Relaxed surfaces of AuAgO2Li2 (Fmmm)

Miller indices refer to the conventional cell with roughly a = 13.0 Å, b = 12.5 Å, c = 3.8 Å. A slab's termination, or an adsorbate's site, needn't be the most stable one. Unless it was free, the lattice is the bulk crystal's, which may come from another functional.

A (100) slab (4 Ag, 4 Au, 8 Li and 8 O atoms), relaxed in r2SCAN:
24
Lattice="3.8121 0 0 -1.906 6.3186 0 0 0 25.8214" pbc="T T F"
Li 0 2.34 7.278
Li 1.906 3.979 7.278
Au 1.906 0 7.449
O 1.906 2.021 7.474
O 0 4.297 7.474
Ag 1.906 2.035 9.607
Ag 0 4.283 9.607
Au 1.906 0 11.735
O 1.906 2.042 11.737
O 0 4.277 11.737
Li 0 2.258 12.014
Li 1.906 4.061 12.014
Li 1.906 2.258 13.807
Li 0 4.061 13.807
Au 0 0 14.087
O 0 2.042 14.085
O 1.906 4.277 14.085
Ag 0 2.035 16.215
Ag 1.906 4.283 16.215
O 0 2.021 18.348
O 1.906 4.297 18.348
Au 0 0 18.373
Li 1.906 2.34 18.543
Li 0 3.979 18.543

A (010) slab (4 Ag, 4 Au, 8 Li and 8 O atoms), relaxed in r2SCAN:
24
Lattice="3.8121 0 0 -1.906 6.6051 0 0 0 25.2302" pbc="T T F"
Li 1.906 2.502 7.311
Li 0 4.103 7.311
Ag 0 0 7.389
O 0 2.106 7.4
O 1.906 4.499 7.4
Au 0 2.107 9.453
Au 1.906 4.498 9.453
Ag 0 0 11.512
O 0 2.129 11.498
O 1.906 4.476 11.498
Li 1.906 2.411 11.708
Li 0 4.194 11.708
Li 0 2.411 13.522
Li 1.906 4.194 13.522
Ag 1.906 0 13.718
O 1.906 2.129 13.733
O 0 4.476 13.733
Au 1.906 2.107 15.778
Au 0 4.498 15.778
Ag 1.906 0 17.841
O 1.906 2.106 17.83
O 0 4.499 17.83
Li 0 2.502 17.919
Li 1.906 4.103 17.919

A (001) slab (12 Ag, 12 Au, 24 Li and 24 O atoms), relaxed in r2SCAN:
72
Lattice="9.1407 0 0 0.4052 9.1317 0 0 0 23.9301" pbc="T T F"
O 2.97 0.005 7.191
Li 4.586 1.158 7.24
Au 1.563 1.495 7.15
Ag 7.745 1.459 7.19
O 0.137 2.967 7.191
Li 1.36 4.53 7.24
Li 8.186 4.602 7.24
O 9.409 6.164 7.191
Au 7.983 7.637 7.15
Ag 1.801 7.672 7.19
Li 4.96 7.974 7.24
O 6.575 9.127 7.191
Li 3.263 0.043 9.109
O 4.647 1.619 9.1
Au 3.242 3.101 9.098
Ag 6.206 3.068 9.123
Li 0.187 3.258 9.109
O 1.823 4.57 9.1
O 7.723 4.562 9.1
Li 9.359 5.874 9.109
Au 6.304 6.03 9.098
Ag 3.34 6.064 9.123
O 4.899 7.513 9.1
Li 6.283 9.089 9.109
O 6.191 0.002 11.017
Li 4.593 1.267 11.007
Au 1.537 1.47 11.019
Ag 7.73 1.475 11.026
O 9.27 2.947 11.017
Li 1.469 4.532 11.007
Li 8.077 4.6 11.007
O 0.276 6.185 11.017
Ag 1.816 7.657 11.026
Au 8.009 7.662 11.019
Li 4.953 7.865 11.007
O 3.355 9.13 11.017
Li 3.304 0.034 12.924
O 4.644 1.619 12.913
Au 3.236 3.096 12.911
Ag 6.184 3.091 12.905
Li 0.18 3.299 12.924
O 1.823 4.568 12.913
O 7.722 4.564 12.913
Li 9.365 5.833 12.924
Ag 3.362 6.041 12.905
Au 6.31 6.036 12.911
O 4.902 7.513 12.913
Li 6.242 9.098 12.924
O 6.191 0.004 14.83
Li 4.586 1.308 14.821
Au 1.531 1.465 14.833
Ag 7.708 1.498 14.807
O 9.267 2.947 14.83
Li 1.51 4.523 14.821
Li 8.036 4.609 14.821
O 0.279 6.184 14.83
Ag 1.838 7.634 14.807
Au 8.015 7.667 14.833
Li 4.96 7.824 14.821
O 3.355 9.127 14.83
Li 3.413 0.036 16.69
O 4.636 1.599 16.739
Ag 6.169 3.107 16.74
Li 0.187 3.408 16.69
O 1.802 4.561 16.739
O 7.743 4.571 16.739
Li 9.359 5.724 16.69
Ag 3.377 6.025 16.74
O 4.91 7.533 16.739
Li 6.133 9.096 16.69
Au 3.21 3.071 16.78
Au 6.336 6.061 16.78
